Relaxed structures: P42/mnm RuO2(100) on P42/nmc ZrO2(100)

4 cells of RuO2(100) on 3 of ZrO2(100), with [001] along [011]; the film is strained by +2.1% and −1.1% in the plane and −0.8% along its normal. The learned potential PET-MAD placed the film on the substrate, for up to three pairs of terminations. DFT then relaxed up to 6 Å on each side of the interface, with the rest of the substrate held and the rest of the film rigid, and the same atoms of each slab alone.

The interface (114 O, 24 Ru and 33 Zr atoms), relaxed in r2SCAN+rVV10:
171
Lattice="3.5958 5.2012 0 -7.1917 5.2012 0 0 0 46.08" pbc="T T F"
O -5.395 6.178 6.722
O -1.799 6.178 6.722
O 1.797 6.178 6.722
O -1.799 3.429 6.777
O 1.797 3.429 6.777
O -1.799 8.63 6.777
Zr 0 2.107 7.061
Zr -3.596 7.309 7.061
Zr 0 7.309 7.061
Zr -5.393 4.759 8.326
Zr -1.797 4.759 8.326
Zr 1.799 4.759 8.326
O 0.001 0.749 8.58
O -3.597 3.389 8.614
O -0.001 3.389 8.614
O -3.594 5.95 8.58
O 0.001 5.95 8.58
O -3.597 8.59 8.614
O -5.396 4.185 10.39
O -1.8 4.185 10.39
O 1.796 4.185 10.39
O -1.797 1.598 10.545
Zr 0.003 2.546 10.548
O -5.393 6.799 10.545
O -1.797 6.799 10.545
Zr -3.593 7.747 10.548
Zr 0.003 7.747 10.548
O 0 1.041 12.232
O -3.596 3.642 12.232
O 0 3.642 12.232
Zr -5.394 5.201 12.232
Zr -1.798 5.201 12.232
Zr 1.798 5.201 12.232
O -3.596 6.242 12.232
O 0 6.242 12.232
O -3.596 8.843 12.232
O -1.798 1.56 14.03
Zr -3.596 2.601 14.03
Zr 0 2.601 14.03
O -5.394 4.16 14.03
O -1.798 4.16 14.03
O 1.798 4.16 14.03
O -5.394 6.761 14.03
O -1.798 6.761 14.03
Zr -3.596 7.802 14.03
O 0 1.041 15.828
O -3.596 3.642 15.828
O 0 3.642 15.828
Zr -5.394 5.201 15.828
Zr -1.798 5.201 15.828
Zr 1.798 5.201 15.828
O -3.596 6.242 15.828
O 0 6.242 15.828
O -3.596 8.843 15.828
O -1.798 1.56 17.626
Zr -3.596 2.601 17.626
Zr 0 2.601 17.626
O -5.394 4.16 17.626
O -1.798 4.16 17.626
O 1.798 4.16 17.626
O -5.394 6.761 17.626
O -1.798 6.761 17.626
Zr -3.596 7.802 17.626
O 0 1.041 19.424
O -3.596 3.642 19.424
O 0 3.642 19.424
Zr -5.394 5.201 19.424
Zr -1.798 5.201 19.424
Zr 1.798 5.201 19.424
O -3.596 6.242 19.424
O 0 6.242 19.424
O -3.596 8.843 19.424
O -1.886 6.859 20.979
O 1.694 4.12 21.132
Zr -0.015 2.644 21.215
Zr -0.114 7.714 21.157
O -1.789 1.531 21.253
O -5.444 4.17 21.301
O -1.441 4.268 21.291
O -5.357 6.74 21.28
Zr -3.624 7.848 21.259
O -0.182 6.261 22.804
O -3.2 3.62 22.866
Zr 1.775 5.192 22.894
O 0.042 0.985 23.012
Zr -5.287 5.292 23.061
O -3.372 6.168 23.119
O -4.201 8.704 23.154
O 0.096 3.649 23.347
Zr -1.639 4.925 23.37
O -1.816 8.708 24.007
O 1.65 6.456 24.487
Zr 0.022 7.732 24.534
O -5.397 6.617 24.844
Zr -3.361 7.493 24.795
Zr -0.133 2.209 24.874
O -1.327 6.322 25.115
O -2.009 3.749 25.276
O -3.709 8.98 26.011
O -4.497 3.43 26.371
O 0.853 3.481 26.436
O -0.772 1.014 26.563
O -3.198 6.271 26.595
Ru -3.044 4.373 27.214
Ru -1.376 6.907 27.22
Ru 2.461 4.424 27.368
Ru 0.654 1.85 27.533
O -3.16 2.481 27.991
O -1.392 5.108 28.033
O -6.754 5.188 28.283
O -4.905 7.845 28.25
O -0.52 2.602 28.724
O -4.037 5.095 28.696
O 1.292 5.177 28.671
O -2.207 7.727 28.728
Ru -2.154 1.782 29.494
Ru -0.319 4.393 29.516
Ru -5.614 4.317 29.563
Ru -3.823 6.933 29.551
O -1.928 3.573 30.369
O -5.439 6.139 30.419
O -0.133 6.181 30.365
O -3.634 8.721 30.441
O -1.004 0.96 30.861
O -4.554 3.528 30.928
O 0.802 3.568 30.872
O -2.761 6.129 30.918
Ru 0.601 1.767 31.741
Ru 2.399 4.369 31.742
Ru -2.981 4.357 31.781
Ru -1.19 6.96 31.79
O -3.212 2.585 32.651
O -6.808 5.185 32.651
O -1.414 5.185 32.651
O -5.01 7.786 32.651
O -0.516 2.589 33.074
O -4.112 5.19 33.074
O 1.282 5.19 33.074
O -2.314 7.791 33.074
Ru -2.08 1.748 33.973
Ru -5.676 4.348 33.973
Ru -0.283 4.348 33.973
Ru -3.878 6.949 33.973
O -1.862 3.529 34.843
O -5.457 6.13 34.843
O -0.064 6.13 34.843
O -3.659 8.73 34.843
O -0.963 0.927 35.325
O -4.558 3.528 35.325
O 0.835 3.528 35.325
O -2.76 6.128 35.325
Ru 0.626 1.742 36.202
Ru -2.97 4.343 36.202
Ru 2.423 4.343 36.202
Ru -1.172 6.943 36.202
O -3.18 2.556 37.071
O -6.776 5.156 37.071
O -1.382 5.156 37.071
O -4.978 7.757 37.071
O -0.459 2.535 37.586
O -4.055 5.136 37.586
O 1.339 5.136 37.586
O -2.257 7.736 37.586
Ru -2.138 1.79 38.436
Ru -5.734 4.39 38.436
Ru -0.341 4.39 38.436
Ru -3.936 6.991 38.436
O -1.7 3.41 39.346
O -5.295 6.01 39.346
O 0.098 6.01 39.346
O -3.497 8.611 39.346

The strained slab of P42/mnm RuO2(100) alone (48 O and 24 Ru atoms), relaxed in r2SCAN+rVV10:
72
Lattice="3.5958 5.2012 0 -7.1917 5.2012 0 0 0 26.88" pbc="T T F"
O -0.802 0.845 6.949
O -4.398 3.446 6.949
O 0.996 3.446 6.949
O -2.6 6.046 6.949
Ru 0.533 1.839 7.879
Ru -3.062 4.44 7.879
Ru 2.331 4.44 7.879
Ru -1.264 7.041 7.879
O -3.18 2.58 8.729
O -6.776 5.18 8.729
O -1.382 5.181 8.729
O -4.978 7.781 8.729
O -0.509 2.61 9.245
O -4.105 5.21 9.245
O 1.289 5.21 9.245
O -2.307 7.81 9.245
Ru -2.096 1.792 10.108
Ru -5.692 4.393 10.108
Ru -0.298 4.393 10.108
Ru -3.894 6.993 10.108
O -1.896 3.586 10.978
O -5.492 6.186 10.978
O -0.098 6.186 10.978
O -3.694 8.787 10.978
O -0.995 0.985 11.464
O -4.591 3.586 11.464
O 0.803 3.586 11.464
O -2.793 6.186 11.464
Ru 0.586 1.806 12.339
Ru -3.01 4.406 12.339
Ru 2.384 4.406 12.339
Ru -1.212 7.007 12.339
O -3.231 2.627 13.225
O -6.827 5.228 13.225
O -1.434 5.228 13.225
O -5.029 7.828 13.225
O -0.535 2.632 13.648
O -4.131 5.232 13.648
O 1.262 5.232 13.648
O -2.333 7.833 13.648
Ru -2.1 1.79 14.547
Ru -5.696 4.39 14.547
Ru -0.302 4.39 14.547
Ru -3.898 6.991 14.547
O -1.881 3.571 15.418
O -5.477 6.172 15.418
O -0.083 6.172 15.418
O -3.679 8.772 15.418
O -0.982 0.969 15.9
O -4.578 3.57 15.9
O 0.816 3.57 15.9
O -2.78 6.17 15.9
Ru 0.606 1.784 16.776
Ru -2.99 4.385 16.776
Ru 2.404 4.385 16.776
Ru -1.192 6.985 16.776
O -3.2 2.598 17.646
O -6.796 5.199 17.646
O -1.402 5.199 17.646
O -4.998 7.799 17.646
O -0.479 2.577 18.16
O -4.075 5.178 18.16
O 1.319 5.178 18.16
O -2.277 7.778 18.16
Ru -2.158 1.832 19.011
Ru -5.754 4.433 19.011
Ru -0.36 4.433 19.011
Ru -3.956 7.033 19.011
O -1.719 3.452 19.92
O -5.315 6.053 19.92
O 0.079 6.053 19.92
O -3.517 8.653 19.92
